Relaxed surfaces of Ti3C2Ga2Mg2 (P-3m1)

Miller indices refer to the conventional cell with roughly a = 3.1 Å, c = 16.2 Å. A slab's termination, or an adsorbate's site, needn't be the most stable one. Unless it was free, the lattice is the bulk crystal's, which may come from another functional.

A (0001) slab with Cl added as an adsorbate (C8ClGa8Mg8Ti12), relaxed in r2SCAN with the first 20 atoms held:
37
Lattice="6.1936 0 0 -3.0968 5.3638 0 0 0 28.196" pbc="T T F"
Mg 0 1.788 6.069
Mg 3.097 1.788 6.069
Mg -1.548 4.47 6.069
Mg 1.548 4.47 6.069
Ga 0 0 8.345
Ga 3.097 0 8.345
Ga -1.548 2.682 8.345
Ga 1.548 2.682 8.345
Ti 0 1.788 10.492
Ti 3.097 1.788 10.492
Ti -1.548 4.47 10.492
Ti 1.548 4.47 10.492
C 1.548 0.894 11.562
C 4.645 0.894 11.562
C 0 3.576 11.562
C 3.097 3.576 11.562
Ti 0 0 12.848
Ti 3.097 0 12.848
Ti -1.548 2.682 12.848
Ti 1.548 2.682 12.848
C -0.005 1.785 14.144
C 3.101 1.785 14.144
C -1.548 4.47 14.127
C 1.548 4.475 14.144
Ti 1.548 0.891 15.19
Ti 4.645 0.894 15.241
Ti -0.003 3.577 15.19
Ti 3.099 3.577 15.19
Ga 1.547 2.681 17.334
Ga -1.549 2.765 17.38
Ga -3.025 5.322 17.38
Ga -0.072 5.322 17.38
Mg 4.644 0.894 19.451
Mg 1.547 0.927 19.665
Mg 0.028 3.559 19.665
Mg 3.067 3.559 19.664
Cl -1.548 4.47 21.397

A (0001) slab with Cl added as an adsorbate (C8ClGa8Mg8Ti12), relaxed in r2SCAN with the first 20 atoms held:
37
Lattice="6.1936 0 0 -3.0968 5.3638 0 0 0 28.196" pbc="T T F"
Mg 0 1.788 6.069
Mg 3.097 1.788 6.069
Mg -1.548 4.47 6.069
Mg 1.548 4.47 6.069
Ga 0 0 8.345
Ga 3.097 0 8.345
Ga -1.548 2.682 8.345
Ga 1.548 2.682 8.345
Ti 0 1.788 10.492
Ti 3.097 1.788 10.492
Ti -1.548 4.47 10.492
Ti 1.548 4.47 10.492
C 1.548 0.894 11.562
C 4.645 0.894 11.562
C 0 3.576 11.562
C 3.097 3.576 11.562
Ti 0 0 12.848
Ti 3.097 0 12.848
Ti -1.548 2.682 12.848
Ti 1.548 2.682 12.848
C 0 1.794 14.142
C 3.097 1.788 14.132
C -1.543 4.467 14.142
C 1.543 4.467 14.142
Ti 1.542 0.89 15.188
Ti 4.652 0.89 15.188
Ti 0 3.576 15.245
Ti 3.097 3.583 15.188
Ga 3.097 0.139 17.35
Ga 1.669 2.612 17.35
Ga 4.525 2.612 17.35
Ga 0 0 17.455
Mg 0 3.576 19.381
Mg 1.577 0.91 19.721
Mg 4.617 0.91 19.721
Mg 3.097 3.543 19.721
Cl 0 0 21.498

A (0001) slab with OH added as an adsorbate (C8Ga8HMg8OTi12), relaxed in r2SCAN with the first 20 atoms held:
38
Lattice="6.1936 0 0 -3.0968 5.3638 0 0 0 28.196" pbc="T T F"
Mg 0 1.788 6.069
Mg 3.097 1.788 6.069
Mg -1.548 4.47 6.069
Mg 1.548 4.47 6.069
Ga 0 0 8.345
Ga 3.097 0 8.345
Ga -1.548 2.682 8.345
Ga 1.548 2.682 8.345
Ti 0 1.788 10.492
Ti 3.097 1.788 10.492
Ti -1.548 4.47 10.492
Ti 1.548 4.47 10.492
C 1.548 0.894 11.562
C 4.645 0.894 11.562
C 0 3.576 11.562
C 3.097 3.576 11.562
Ti 0 0 12.848
Ti 3.097 0 12.848
Ti -1.548 2.682 12.848
Ti 1.548 2.682 12.848
C 0 1.788 14.133
C 3.097 1.792 14.143
C -1.552 4.468 14.143
C 1.552 4.468 14.143
Ti 1.547 0.895 15.192
Ti 4.646 0.895 15.192
Ti 0 3.574 15.192
Ti 3.097 3.576 15.229
Ga -0.001 0.056 17.384
Ga -1.5 2.652 17.384
Ga 1.497 2.652 17.384
Ga -0.001 5.362 17.371
Mg 3.094 3.573 19.482
Mg 1.542 0.893 19.697
Mg 4.646 0.893 19.696
Mg -0.003 3.569 19.697
O -0.003 1.785 20.718
H -0.004 1.786 21.681

A (0001) slab with OH added as an adsorbate (C8Ga8HMg8OTi12), relaxed in r2SCAN with the first 20 atoms held:
38
Lattice="6.1936 0 0 -3.0968 5.3638 0 0 0 28.196" pbc="T T F"
Mg 0 1.788 6.069
Mg 3.097 1.788 6.069
Mg -1.548 4.47 6.069
Mg 1.548 4.47 6.069
Ga 0 0 8.345
Ga 3.097 0 8.345
Ga -1.548 2.682 8.345
Ga 1.548 2.682 8.345
Ti 0 1.788 10.492
Ti 3.097 1.788 10.492
Ti -1.548 4.47 10.492
Ti 1.548 4.47 10.492
C 1.548 0.894 11.562
C 4.645 0.894 11.562
C 0 3.576 11.562
C 3.097 3.576 11.562
Ti 0 0 12.848
Ti 3.097 0 12.848
Ti -1.548 2.682 12.848
Ti 1.548 2.682 12.848
C 0 1.794 14.145
C 3.097 1.788 14.13
C -1.543 4.467 14.145
C 1.543 4.467 14.145
Ti 1.543 0.891 15.185
Ti 4.65 0.891 15.184
Ti 0 3.576 15.248
Ti 3.097 3.582 15.185
Ga 6.191 0 17.423
Ga 3.096 0.148 17.374
Ga 1.672 2.609 17.374
Ga 4.518 2.608 17.373
Mg -0.004 3.578 19.404
Mg 1.541 0.893 19.75
Mg 4.643 0.894 19.749
Mg 3.093 3.577 19.747
O 3.092 5.362 20.805
H 3.09 5.361 21.772
